Relaxed structures from a DFT study of the 180° domain wall on (10-10) in wurtzite Zn0.750Cd0.250O

They can include metastable forms and reference structures, such as a clean host or a free molecule. Learned potentials proposed many of the starting structures, and made any amorphous part.

The alloy with the wall at one place (27 Cd, 108 O and 81 Zn atoms), relaxed in r2SCAN+rVV10:
216
Lattice="10.6064 0 0.0086 0 9.9601 -0.0073 0.0238 1.6398 25.9807" pbc="T T T"
O 8.197 5.692 0.854
O 2.988 5.879 0.903
O 8.465 8.865 0.899
O 3.077 2.273 0.951
Zn 5.083 2.381 1.031
Cd 10.459 5.709 0.966
Zn 5.053 5.774 0.956
Zn 10.457 9.061 1.035
Zn 10.4 2.368 1.065
O 8.383 2.526 1.129
Zn 5.078 9.054 1.065
O 3.077 9.044 1.288
Zn 7.751 7.313 1.836
O 5.781 7.379 1.772
Cd 7.744 0.638 1.942
O 5.596 4.099 1.928
Zn 7.641 4.146 1.898
O 0.401 0.734 1.971
Zn 2.398 0.77 1.984
O 5.574 0.756 1.976
O 0.362 3.929 2.042
Cd 2.53 4.071 1.998
Zn 2.395 7.378 2.006
O 0.429 7.494 2.034
O 8.367 4.235 3.731
Cd 5.155 7.31 3.844
O 8.296 7.351 3.758
Zn 5.002 0.802 3.86
Zn 10.431 0.754 3.895
O 3.03 0.904 3.854
Zn 10.328 4.049 3.885
Zn 5.062 4.074 3.876
O 2.983 7.178 3.859
Zn 10.297 7.345 3.868
O 8.488 0.619 3.97
O 3.105 4.084 4.09
O 5.814 9.191 4.705
O 0.401 2.425 4.797
O 5.521 2.427 4.826
Cd 7.698 2.448 4.785
O 0.35 5.701 4.783
Zn 7.772 5.754 4.805
O 0.221 9 4.771
Cd 2.395 9.025 4.825
Zn 7.795 8.969 4.79
Zn 2.389 2.447 4.877
O 5.801 5.547 4.95
Zn 2.325 5.677 4.906
O 8.448 5.823 6.636
Zn 4.893 2.473 6.693
Zn 10.499 2.455 6.722
Zn 4.974 5.637 6.734
Zn 10.405 5.691 6.699
O 8.341 8.843 6.688
Zn 10.334 8.978 6.67
O 2.906 2.408 6.794
O 8.563 2.491 6.759
O 2.998 5.717 6.766
Cd 5.137 8.991 6.769
O 2.962 9.027 6.925
O 0.351 0.697 7.507
O 0.445 7.359 7.52
O 5.634 0.947 7.607
Zn 2.336 0.743 7.698
Cd 7.797 0.726 7.699
O 0.405 4.099 7.729
Zn 2.403 4.089 7.735
Zn 2.406 7.336 7.732
Zn 7.69 7.288 7.693
O 5.463 4.031 7.753
Cd 7.638 4.146 7.764
O 5.717 7.143 7.751
O 2.791 0.744 9.624
Cd 10.399 0.742 9.634
O 3.038 4.093 9.601
Zn 10.395 4.088 9.647
Zn 5.046 7.247 9.609
O 3.04 7.319 9.608
O 8.174 7.299 9.6
Cd 10.35 7.312 9.587
Cd 5.006 0.82 9.67
Zn 5.014 4.096 9.673
O 8.2 0.738 9.847
O 8.426 4.119 9.79
O 5.718 8.881 10.431
Zn 2.396 2.472 10.513
Zn 2.411 8.969 10.509
O 0.446 2.531 10.63
Zn 7.725 2.48 10.624
Zn 2.451 5.698 10.601
O 5.673 5.686 10.643
Zn 7.677 8.947 10.562
O 5.76 2.584 10.679
O 0.493 5.605 10.666
Zn 7.657 5.709 10.669
O 0.46 8.985 10.747
O 3.142 2.531 12.32
O 8.434 2.557 12.44
O 2.952 8.909 12.38
O 8.369 8.863 12.402
Zn 10.393 2.436 12.481
Zn 5.107 2.491 12.537
O 3.08 5.731 12.487
Zn 5.063 5.676 12.546
O 8.386 5.702 12.518
Zn 10.371 5.694 12.502
Cd 5.128 9.001 12.527
Zn 10.362 8.979 12.573
O 0.463 4.061 13.297
Zn 2.464 4.063 13.316
Zn 2.349 7.339 13.335
Zn 7.739 4.078 13.407
Zn 7.783 7.317 13.429
Cd 2.448 10.749 13.377
O 5.582 0.89 13.549
O 5.725 4.081 13.46
O 5.773 7.208 13.497
O 0.325 7.324 13.458
O 0.113 10.707 13.499
Cd 7.916 10.705 13.464
O 2.61 3.83 15.257
O 2.456 7.551 15.293
O 7.812 3.85 15.37
Cd 0.354 3.928 15.446
Zn 5.753 3.951 15.422
Zn 0.439 7.438 15.44
Zn 5.775 7.425 15.446
O 7.795 7.546 15.384
Zn 0.375 10.659 15.481
O 2.378 10.722 15.536
Zn 5.698 10.702 15.496
O 7.684 10.692 15.609
Cd 3.099 5.703 16.203
O 5.316 5.691 16.21
Cd 8.385 5.704 16.334
Zn 3.097 9.083 16.305
Zn 3.118 2.348 16.41
O 5.112 2.376 16.418
O 10.597 5.822 16.436
O 5.088 9.027 16.364
O 10.394 9.023 16.385
Zn 8.425 9.084 16.387
O 10.307 2.2 16.549
Zn 8.336 2.331 16.486
Zn 0.475 9.074 18.237
Zn 5.767 9.114 18.241
O 2.441 9.153 18.152
O 7.735 9.183 18.224
Zn 0.467 2.301 18.348
O 2.436 2.329 18.28
Zn 5.759 2.296 18.292
O 2.478 5.558 18.291
Zn 0.502 5.652 18.321
O 7.74 2.374 18.372
O 7.865 5.508 18.43
Cd 5.685 5.645 18.354
O 10.621 7.379 19.132
O 4.964 3.808 19.208
Zn 3.013 3.949 19.241
O 10.507 3.986 19.25
Zn 3.115 10.67 19.193
Zn 8.529 3.923 19.301
Cd 3.092 7.405 19.259
Cd 8.413 7.416 19.266
O 5.312 7.551 19.321
O 10.408 10.64 19.28
O 5.102 10.666 19.272
Zn 8.425 10.702 19.251
O 2.421 10.465 21.035
O 2.4 4.135 21.1
Zn 0.451 10.648 21.142
Zn 5.798 10.601 21.136
O 7.785 10.644 21.12
Zn 0.425 3.973 21.166
Cd 5.863 3.953 21.174
O 8.042 3.957 21.219
Zn 5.788 7.43 21.23
Cd 0.409 7.372 21.273
O 2.57 7.356 21.346
O 7.782 7.344 21.354
O 5.027 5.786 21.953
Cd 3.091 2.31 22.062
Zn 8.503 2.25 22.104
O 10.501 2.321 22.141
Zn 3.07 5.663 22.129
Zn 8.485 5.662 22.114
Zn 3.195 9.011 22.138
O 5.254 2.167 22.237
O 10.446 5.505 22.234
O 5.172 9.045 22.187
Zn 8.337 9.054 22.159
O 10.296 9.194 22.205
O 7.828 5.795 23.936
O 2.39 8.912 23.931
O 7.822 2.148 23.955
Cd 5.661 5.703 24.029
Zn 0.426 9.028 24.003
O 7.764 9.015 24.039
Zn 5.825 2.225 24.108
Zn 0.423 2.397 24.057
O 2.382 2.483 24.09
Zn 0.526 5.614 24.076
O 2.548 5.654 24.071
Zn 5.782 9.076 24.094
O 10.437 7.326 24.771
Zn 3.05 7.368 24.908
Zn 8.407 7.374 24.875
Zn 8.516 10.57 24.934
O 5.207 3.847 25.041
Zn 3.123 4.008 24.988
Cd 8.325 3.992 24.959
O 5.054 7.51 24.994
O 10.578 10.671 25.017
O 10.584 4.017 25.078
Cd 2.937 10.635 25.107
O 5.206 10.643 25.09

The alloy with the wall at one place (27 Cd, 108 O and 81 Zn atoms), relaxed in r2SCAN+rVV10:
216
Lattice="10.6064 0 -0.0105 0 9.9601 -0.0073 -0.0232 1.6398 25.9737" pbc="T T T"
O 2.982 2.602 0.877
O 8.337 2.583 0.924
O 2.961 8.835 0.884
O 8.187 8.851 0.873
Zn 5.005 2.467 0.984
Zn 10.351 2.479 1.019
Zn 10.415 5.704 1.048
Cd 10.437 8.924 1.017
Zn 5.027 8.956 0.967
Zn 5.087 5.738 1.059
O 8.413 5.764 1.137
O 3.098 5.735 1.151
O 5.474 0.736 1.753
Cd 2.383 0.755 1.796
Cd 7.691 0.74 1.857
Zn 2.365 4.117 1.918
O 5.699 4.059 1.923
Zn 7.69 4.131 1.912
O 0.174 0.859 2.013
O 0.395 4.068 1.954
Zn 2.457 7.333 2.035
O 5.667 7.381 1.97
Zn 7.662 7.354 1.996
O 0.488 7.198 2.119
O 3.054 4.193 3.75
Zn 5.019 4.145 3.803
Zn 10.326 4.117 3.806
O 8.357 4.215 3.763
Zn 5.017 7.3 3.846
O 2.882 0.565 3.885
O 8.328 0.584 3.948
Cd 5.057 0.679 3.892
Zn 10.305 0.702 3.904
O 8.367 7.341 3.857
Zn 10.333 7.302 3.915
O 3.036 7.369 3.926
O 0.186 2.431 4.708
O 5.825 8.821 4.732
Cd 2.397 2.436 4.832
Cd 7.68 2.459 4.833
Zn 2.38 5.712 4.782
O 5.7 5.707 4.8
Zn 7.679 5.744 4.789
O 0.269 8.983 4.842
Zn 2.257 8.959 4.812
O 5.462 2.57 4.883
O 0.39 5.682 4.866
Zn 7.771 8.92 4.863
O 3.127 5.54 6.603
O 2.91 9.107 6.646
Zn 5.101 5.64 6.693
O 8.295 5.663 6.675
Zn 10.273 5.71 6.7
Zn 10.247 8.977 6.725
Zn 5.001 2.459 6.798
Cd 5.076 8.951 6.757
O 8.246 8.987 6.798
O 3.01 2.349 6.924
O 8.249 2.431 6.911
Cd 10.415 2.444 6.851
O 5.741 0.855 7.625
Cd 2.301 7.27 7.633
O 0.379 0.532 7.713
Zn 2.347 0.673 7.702
Zn 7.697 0.732 7.682
Zn 2.44 4.062 7.698
O 5.688 4.061 7.711
Zn 7.658 4.094 7.721
O 0.125 7.344 7.719
Zn 7.725 7.278 7.688
O 0.48 4.293 7.793
O 5.739 7.159 7.789
O 8.394 0.849 9.522
O 3.137 3.91 9.516
O 2.81 0.672 9.621
Zn 10.37 0.677 9.556
Zn 5.102 4.024 9.592
O 8.352 4.094 9.575
Zn 10.333 4.176 9.611
O 8.332 7.153 9.558
Zn 5.071 7.349 9.636
Zn 10.313 7.279 9.646
O 3.097 7.497 9.631
Cd 5.001 0.732 9.683
O 0.318 2.417 10.275
Zn 2.325 2.392 10.403
Zn 7.824 2.442 10.479
Zn 7.576 5.627 10.499
Zn 2.282 8.997 10.528
O 5.825 2.514 10.577
O 5.52 5.681 10.559
O 0.191 8.986 10.582
Cd 7.882 9.006 10.573
O 0.327 5.721 10.664
Cd 2.617 5.659 10.66
O 5.633 8.886 10.666
O 2.401 2.524 12.349
O 7.567 5.519 12.449
Cd 0.154 2.395 12.451
Zn 5.822 2.404 12.52
O 7.917 2.388 12.482
Zn 5.56 5.693 12.543
O 2.363 8.904 12.475
Zn 0.447 5.741 12.639
Zn 0.354 8.982 12.582
Zn 5.678 9.019 12.619
O 7.67 9.135 12.725
O 2.443 5.708 12.818
O 5.007 3.986 13.321
Zn 8.349 4.051 13.443
Cd 3.008 10.734 13.449
O 5.21 10.743 13.45
Zn 3.035 3.97 13.478
O 10.31 4.201 13.548
Cd 8.317 7.235 13.488
Zn 3.064 7.414 13.529
O 5.065 7.362 13.485
O 10.483 7.367 13.537
Zn 8.346 10.742 13.533
O 10.341 10.543 13.582
O 2.333 3.798 15.32
Zn 0.352 3.984 15.394
Cd 5.754 3.962 15.377
O 7.931 4.053 15.357
Zn 0.436 7.417 15.431
Zn 5.648 7.388 15.401
O 2.399 7.558 15.373
Zn 0.413 10.667 15.446
Zn 5.677 10.701 15.377
O 7.641 10.905 15.35
O 7.606 7.176 15.54
O 2.37 10.67 15.537
O 4.996 5.778 16.23
Cd 2.845 5.66 16.334
O 10.509 5.706 16.315
O 5.068 9.062 16.29
Cd 8.299 9.07 16.309
O 4.97 2.231 16.447
Zn 3.006 2.326 16.429
O 10.374 2.345 16.35
Zn 8.395 2.437 16.367
Zn 8.493 5.642 16.358
O 10.481 9.032 16.392
Zn 3.074 9.065 16.408
Zn 0.446 2.357 18.224
O 7.618 2.495 18.163
O 7.862 5.552 18.202
Zn 5.545 9.115 18.225
Zn 5.657 2.294 18.288
O 2.415 2.381 18.31
Zn 0.403 5.652 18.252
Cd 5.683 5.651 18.27
Zn 0.521 9.06 18.255
O 2.495 9.051 18.306
O 7.49 9.088 18.312
O 2.385 5.644 18.488
O 10.318 3.989 19.04
O 10.556 7.371 19.064
O 4.95 7.496 19.113
Zn 8.343 3.978 19.224
Zn 2.995 7.369 19.237
Cd 8.374 7.371 19.238
O 10.57 10.683 19.241
O 5.035 3.85 19.303
Zn 3.071 3.973 19.285
Zn 3.021 10.71 19.271
O 5.014 10.688 19.305
Cd 8.388 10.77 19.306
Zn 5.714 3.914 21.149
Cd 0.368 3.975 21.129
O 7.736 3.98 21.119
O 2.535 3.958 21.17
Cd 0.425 7.365 21.205
O 2.63 7.371 21.192
Cd 5.639 7.44 21.166
Zn 0.425 10.7 21.197
O 2.403 10.728 21.151
Zn 5.628 10.723 21.191
O 7.593 10.719 21.317
O 7.838 7.355 21.35
O 5.022 5.531 21.978
Zn 3.064 5.631 22.044
Zn 8.322 5.61 22.106
Zn 3.023 9.095 22.078
Zn 8.32 9.094 22.141
O 10.284 9.157 22.144
O 10.25 2.241 22.188
Zn 3.085 2.349 22.153
O 5.061 2.369 22.183
Zn 8.283 2.374 22.194
O 4.971 9.198 22.232
O 10.278 5.663 22.281
O 2.366 5.561 23.89
O 2.288 9.175 23.887
Zn 0.363 2.357 24.039
O 2.349 2.352 24.008
O 7.792 5.538 23.974
Zn 0.325 9.06 24.013
O 7.606 9.153 23.954
Zn 5.674 2.338 24.075
O 7.66 2.403 24.072
Zn 0.376 5.641 24.116
Cd 5.613 5.676 24.059
Zn 5.641 9.11 24.074
O 10.278 10.685 24.84
Zn 2.963 3.992 24.889
Zn 8.383 3.987 24.948
Zn 2.999 10.681 24.891
Zn 8.268 10.702 24.91
O 4.962 3.875 25.014
O 10.419 3.985 25.006
O 0.019 7.374 25.048
Cd 2.827 7.393 24.981
Cd 8.281 7.385 24.954
O 5.004 10.704 24.982
O 5.15 7.514 25.082

The alloy with the wall at one place (27 Cd, 108 O and 81 Zn atoms), relaxed in r2SCAN+rVV10:
216
Lattice="10.6064 0 0 0 9.9601 0 -0.0489 1.6208 25.9749" pbc="T T T"
O 2.98 2.608 0.879
O 8.337 2.587 0.922
O 2.961 8.844 0.892
O 8.185 8.861 0.869
Zn 5.003 2.473 0.982
Zn 10.351 2.484 1.037
Zn 5.082 5.741 1.047
Cd 10.434 8.937 1.03
Zn 5.027 8.964 0.969
Zn 10.414 5.712 1.067
O 8.412 5.771 1.127
O 3.093 5.742 1.155
O 5.465 0.744 1.757
Cd 2.391 0.763 1.812
Cd 7.681 0.747 1.853
Zn 2.356 4.122 1.916
O 5.699 4.068 1.912
Zn 7.691 4.139 1.904
O 0.182 0.866 2.022
O 0.388 4.075 1.964
Zn 2.453 7.341 2.037
O 5.666 7.381 1.955
Zn 7.66 7.36 1.985
O 0.484 7.211 2.126
O 3.042 4.2 3.749
Zn 10.323 4.127 3.833
Zn 5.008 4.163 3.784
O 8.354 4.231 3.755
Zn 5.011 7.305 3.827
O 8.369 7.348 3.844
O 2.881 0.584 3.905
O 8.329 0.6 3.94
Cd 5.058 0.702 3.903
Zn 10.305 0.712 3.922
Zn 10.333 7.321 3.936
O 3.03 7.382 3.935
O 0.174 2.438 4.724
O 5.84 8.827 4.684
Cd 2.38 2.455 4.847
Cd 7.674 2.474 4.817
Zn 2.364 5.719 4.774
O 5.688 5.718 4.792
Zn 7.665 5.759 4.77
Zn 7.782 8.93 4.844
Zn 2.243 8.975 4.814
O 5.46 2.602 4.867
O 0.38 5.701 4.872
O 0.26 8.998 4.87
O 3.115 5.52 6.597
Zn 5.094 5.622 6.689
O 8.279 5.677 6.66
Zn 10.262 5.729 6.725
Cd 5.065 8.91 6.699
O 2.9 9.112 6.654
Zn 4.984 2.494 6.782
O 8.27 8.995 6.776
Zn 10.279 8.988 6.792
O 3.003 2.372 6.943
O 8.245 2.432 6.897
Cd 10.409 2.385 6.89
O 5.686 0.841 7.487
Zn 7.679 0.728 7.607
Cd 2.347 7.263 7.604
Zn 2.441 0.685 7.731
Zn 2.423 4.069 7.703
O 5.65 4.063 7.722
Zn 7.673 4.103 7.675
O 0.41 4.269 7.741
Zn 7.753 7.294 7.655
O 0.428 0.527 7.779
O 5.706 7.155 7.751
O 0.086 7.341 7.763
Cd 5.486 0.697 9.643
O 7.73 0.84 9.553
O 2.378 3.947 9.645
O 7.78 4.062 9.637
O 7.793 7.209 9.62
Zn 0.498 0.674 9.732
O 2.58 0.696 9.723
Zn 0.372 4.1 9.699
Zn 5.752 4.072 9.697
Zn 5.77 7.269 9.714
Zn 0.304 7.354 9.738
O 2.3 7.434 9.743
O 10.345 2.365 10.368
Zn 8.358 2.407 10.48
Zn 3.084 2.408 10.576
Zn 8.4 5.63 10.599
O 5.214 5.676 10.647
Zn 3.033 8.968 10.65
Cd 8.366 9.053 10.585
O 5.055 2.541 10.669
Cd 3.047 5.68 10.734
O 10.407 5.697 10.714
O 5.036 8.81 10.688
O 10.55 9.038 10.703
O 7.821 2.388 12.425
O 2.471 2.505 12.423
O 7.671 5.536 12.424
Cd 0.304 2.362 12.482
Zn 5.806 2.407 12.477
Zn 5.706 5.684 12.548
O 2.443 8.9 12.516
Zn 0.447 5.72 12.614
Zn 0.473 8.977 12.601
Zn 5.665 9.002 12.561
O 7.619 9.141 12.625
O 2.403 5.695 12.815
O 5.055 4.011 13.346
Zn 8.369 4.012 13.423
O 5.247 10.726 13.442
Zn 3.087 4 13.518
O 10.329 4.16 13.548
O 5.104 7.34 13.485
Cd 8.342 7.296 13.482
O 10.513 7.362 13.541
Cd 3.063 10.715 13.543
Zn 8.328 10.741 13.472
Zn 3.103 7.369 13.557
O 10.327 10.524 13.591
O 2.35 3.795 15.34
O 7.953 4.038 15.338
O 7.669 10.889 15.315
Cd 5.776 3.95 15.4
Zn 0.365 3.974 15.389
Zn 0.452 7.399 15.425
Zn 5.664 7.379 15.4
O 2.418 7.54 15.389
Zn 0.394 10.652 15.446
Zn 5.707 10.686 15.367
O 7.626 7.173 15.525
O 2.352 10.657 15.588
O 5.015 5.773 16.242
Zn 8.507 5.632 16.338
O 10.523 5.692 16.324
O 5.079 9.054 16.29
Cd 8.311 9.066 16.311
O 4.981 2.208 16.443
Zn 3.016 2.319 16.447
O 10.384 2.337 16.364
Zn 8.408 2.421 16.35
Cd 2.864 5.65 16.365
Zn 3.085 9.048 16.428
O 10.49 9.009 16.406
O 7.626 2.484 18.147
Zn 0.455 2.347 18.226
O 7.877 5.542 18.185
Zn 5.552 9.107 18.226
Zn 5.664 2.282 18.286
O 2.423 2.375 18.325
Zn 0.407 5.642 18.253
Cd 5.699 5.646 18.283
Zn 0.529 9.048 18.258
O 2.502 9.039 18.322
O 7.497 9.081 18.31
O 2.388 5.637 18.509
O 10.325 3.978 19.052
O 10.561 7.361 19.078
O 4.958 7.49 19.119
Zn 8.35 3.967 19.212
Cd 8.38 7.36 19.232
O 5.045 3.839 19.301
Zn 3.081 3.965 19.298
Zn 3.003 7.36 19.253
O -0.03 10.673 19.253
Zn 3.028 10.701 19.279
O 5.021 10.68 19.306
Cd 8.395 10.765 19.303
Zn 5.721 3.908 21.149
Cd 0.374 3.972 21.129
O 7.742 3.975 21.109
O 2.541 3.953 21.18
Cd 0.429 7.36 21.208
O 2.634 7.367 21.204
Cd 5.646 7.438 21.174
Zn 0.429 10.696 21.199
O 2.406 10.723 21.157
Zn 5.634 10.719 21.191
O 7.846 7.351 21.345
O 7.6 10.716 21.314
O 5.028 5.525 21.975
Zn 3.07 5.626 22.051
Zn 8.327 5.604 22.1
Zn 3.028 9.093 22.086
Zn 8.324 9.09 22.139
O 10.254 2.237 22.199
Zn 3.09 2.344 22.16
O 5.066 2.365 22.184
Zn 8.288 2.372 22.191
O 4.976 9.197 22.234
O 10.288 9.153 22.158
O 10.281 5.658 22.295
O 2.367 5.558 23.893
O 2.29 9.178 23.893
O 2.35 2.35 24.012
Zn 0.365 2.356 24.041
O 7.795 5.534 23.968
Zn 0.328 9.06 24.017
O 7.608 9.15 23.952
Zn 5.677 2.337 24.076
O 7.663 2.403 24.068
Zn 0.378 5.637 24.12
Cd 5.617 5.673 24.058
Zn 5.643 9.11 24.077
Zn 2.962 3.989 24.893
Zn 8.387 3.986 24.947
Cd 8.293 7.381 24.943
Zn 2.999 10.682 24.898
Zn 8.27 10.701 24.905
O 10.279 10.684 24.853
O 4.961 3.873 25.013
O 10.422 3.983 25.022
Cd 2.819 7.391 24.983
O 5.006 10.704 24.984
O 0.028 7.372 25.053
O 5.141 7.511 25.071

The alloy with the wall at one place (27 Cd, 108 O and 81 Zn atoms), relaxed in r2SCAN+rVV10:
216
Lattice="10.6064 0 0 0 9.9601 0 -0.0489 1.6208 25.9749" pbc="T T T"
O 2.986 2.6 0.894
O 8.338 2.585 0.919
O 2.966 8.837 0.903
O 8.187 8.849 0.869
Zn 5.008 2.465 0.997
Zn 10.354 2.48 1.027
Cd 10.439 8.921 1.027
Zn 5.03 8.956 0.981
Zn 5.089 5.736 1.07
Zn 10.417 5.705 1.063
O 8.414 5.764 1.134
O 3.101 5.736 1.169
O 5.481 0.735 1.767
Cd 2.384 0.755 1.818
Cd 7.698 0.74 1.851
Zn 2.366 4.116 1.932
O 5.703 4.059 1.933
Zn 7.695 4.131 1.912
O 0.174 0.858 2.009
O 0.396 4.068 1.954
O 5.671 7.38 1.979
Zn 7.666 7.353 1.996
O 0.49 7.199 2.126
Zn 2.459 7.335 2.052
Zn 10.332 4.118 3.819
O 3.054 4.197 3.763
Zn 5.019 4.15 3.809
O 8.363 4.218 3.762
O 2.888 0.571 3.905
O 8.334 0.588 3.944
Cd 5.063 0.681 3.904
Zn 10.312 0.705 3.912
Zn 5.019 7.301 3.853
O 8.373 7.343 3.856
Zn 10.339 7.306 3.935
O 3.039 7.374 3.945
O 0.205 2.431 4.699
O 5.831 8.82 4.738
Cd 7.671 2.46 4.821
Zn 2.379 5.715 4.797
O 5.707 5.709 4.806
Zn 7.687 5.747 4.789
O 0.276 8.991 4.846
Zn 2.264 8.965 4.835
Cd 2.417 2.442 4.862
O 5.455 2.577 4.894
O 0.391 5.683 4.871
Zn 7.778 8.924 4.86
O 3.126 5.538 6.616
Zn 5.1 5.64 6.693
O 8.302 5.671 6.674
Zn 10.283 5.708 6.721
Zn 10.259 8.989 6.74
O 2.913 9.123 6.672
Cd 10.414 2.437 6.844
Zn 5.011 2.469 6.814
Cd 5.08 8.946 6.761
O 8.258 8.991 6.79
O 8.249 2.441 6.893
O 3.021 2.352 6.958
O 5.769 0.855 7.606
O 0.373 0.543 7.741
Zn 2.34 0.682 7.74
Zn 7.728 0.738 7.677
Zn 2.448 4.066 7.732
O 5.686 4.074 7.73
Zn 7.658 4.1 7.713
Cd 2.327 7.275 7.66
Zn 7.723 7.284 7.681
O 0.148 7.351 7.702
O 0.483 4.274 7.793
O 5.736 7.153 7.801
O 8.418 0.869 9.517
O 8.335 7.196 9.543
Cd 4.978 0.722 9.627
Zn 10.397 0.705 9.609
O 3.137 3.959 9.556
Zn 5.101 4.087 9.613
O 8.343 4.075 9.559
Zn 10.318 4.124 9.606
Zn 10.304 7.334 9.624
O 2.797 0.687 9.662
Zn 5.077 7.299 9.656
O 3.112 7.478 9.661
O 0.397 2.43 10.366
Zn 2.365 2.417 10.488
Zn 7.724 2.442 10.459
Zn 7.645 5.642 10.521
O 5.76 2.509 10.566
O 0.284 5.729 10.593
O 5.653 5.69 10.639
O 0.277 8.991 10.6
Zn 2.288 8.994 10.586
Cd 7.801 9.036 10.555
Cd 2.463 5.677 10.693
O 5.634 8.888 10.65
O 3.071 2.568 12.334
O 8.402 5.546 12.328
O 8.176 2.366 12.377
Zn 5.069 2.47 12.391
O 3.012 8.864 12.404
Cd 10.36 2.343 12.468
Zn 10.364 5.704 12.491
Zn 4.993 8.945 12.492
Zn 5.07 5.737 12.557
Zn 10.408 9.039 12.551
O 8.434 9.228 12.631
O 3.099 5.714 12.779
Zn 7.744 4.014 13.317
O 5.739 4.056 13.277
Zn 7.534 10.781 13.347
O 0.274 7.347 13.442
Cd 7.848 7.31 13.412
O 5.436 10.703 13.369
Zn 2.422 4.027 13.467
O 0.408 4.155 13.466
Zn 2.357 7.379 13.464
O 5.598 7.386 13.466
O 0.435 10.573 13.539
Cd 2.691 10.72 13.49
O 7.551 0.954 15.295
O 7.981 4.051 15.27
O 2.368 3.804 15.418
Zn 0.329 3.971 15.423
Cd 5.709 3.957 15.437
Zn 0.336 7.398 15.437
Zn 5.662 7.397 15.435
O 2.336 7.548 15.408
Zn 5.559 10.682 15.383
Zn 0.451 10.662 15.486
O 7.672 7.206 15.562
O 2.437 10.665 15.646
Zn 8.365 2.428 16.291
Zn 8.473 5.619 16.324
O 10.489 5.685 16.322
O 5.016 5.797 16.262
O 5.053 9.042 16.32
Cd 8.282 9.141 16.275
O 10.352 2.327 16.358
Cd 2.863 5.687 16.359
Zn 3.065 9.016 16.445
O 10.46 9.034 16.398
O 4.976 2.225 16.481
Zn 3.017 2.336 16.505
O 7.631 2.483 18.122
Zn 0.43 2.344 18.227
O 7.853 5.527 18.177
Zn 0.405 5.639 18.248
Zn 5.548 9.109 18.25
Zn 5.678 2.278 18.317
Cd 5.681 5.646 18.312
Zn 0.511 9.045 18.255
O 2.482 9.029 18.343
O 7.492 9.093 18.294
O 2.396 2.372 18.367
O 2.384 5.636 18.513
O 10.316 3.981 19.049
O 10.545 7.355 19.064
O 4.948 7.494 19.141
Zn 8.342 3.962 19.205
Cd 8.362 7.359 19.195
O 5.035 3.834 19.317
Zn 3.069 3.967 19.314
Zn 2.993 7.356 19.272
Zn 3.015 10.692 19.293
O 5.011 10.681 19.323
O 10.564 10.668 19.254
Cd 8.384 10.769 19.301
Cd 0.369 3.967 21.127
O 7.737 3.969 21.107
Zn 5.716 3.905 21.165
O 2.535 3.953 21.198
Cd 0.41 7.356 21.195
O 2.617 7.362 21.22
Cd 5.653 7.435 21.191
Zn 0.423 10.691 21.201
O 2.4 10.717 21.174
Zn 5.626 10.714 21.209
O 7.854 7.347 21.323
O 7.594 10.711 21.314
O 5.023 5.524 21.988
Zn 3.064 5.626 22.066
Zn 8.326 5.602 22.093
Zn 3.02 9.085 22.099
Zn 8.322 9.083 22.133
O 10.25 2.233 22.2
Zn 3.084 2.34 22.171
O 5.062 2.362 22.198
Zn 8.284 2.367 22.192
O 10.286 9.147 22.159
O 4.969 9.19 22.248
O 10.28 5.653 22.293
O 2.369 5.555 23.911
O 7.607 9.142 23.948
O 2.29 9.171 23.908
O 2.349 2.345 24.026
Zn 0.364 2.351 24.041
O 7.791 5.532 23.962
Zn 0.328 9.052 24.016
Zn 5.676 2.332 24.088
O 7.662 2.397 24.071
Zn 0.379 5.635 24.117
Cd 5.613 5.669 24.072
Zn 5.643 9.104 24.089
Zn 2.963 3.984 24.907
Zn 8.385 3.985 24.943
Cd 8.287 7.375 24.95
Zn 3 10.677 24.91
Zn 8.27 10.692 24.905
O 10.278 10.678 24.851
O 4.964 3.868 25.027
O 10.42 3.98 25.015
Cd 2.826 7.387 24.999
O 5.008 10.698 24.996
O 0.022 7.368 25.052
O 5.152 7.507 25.093
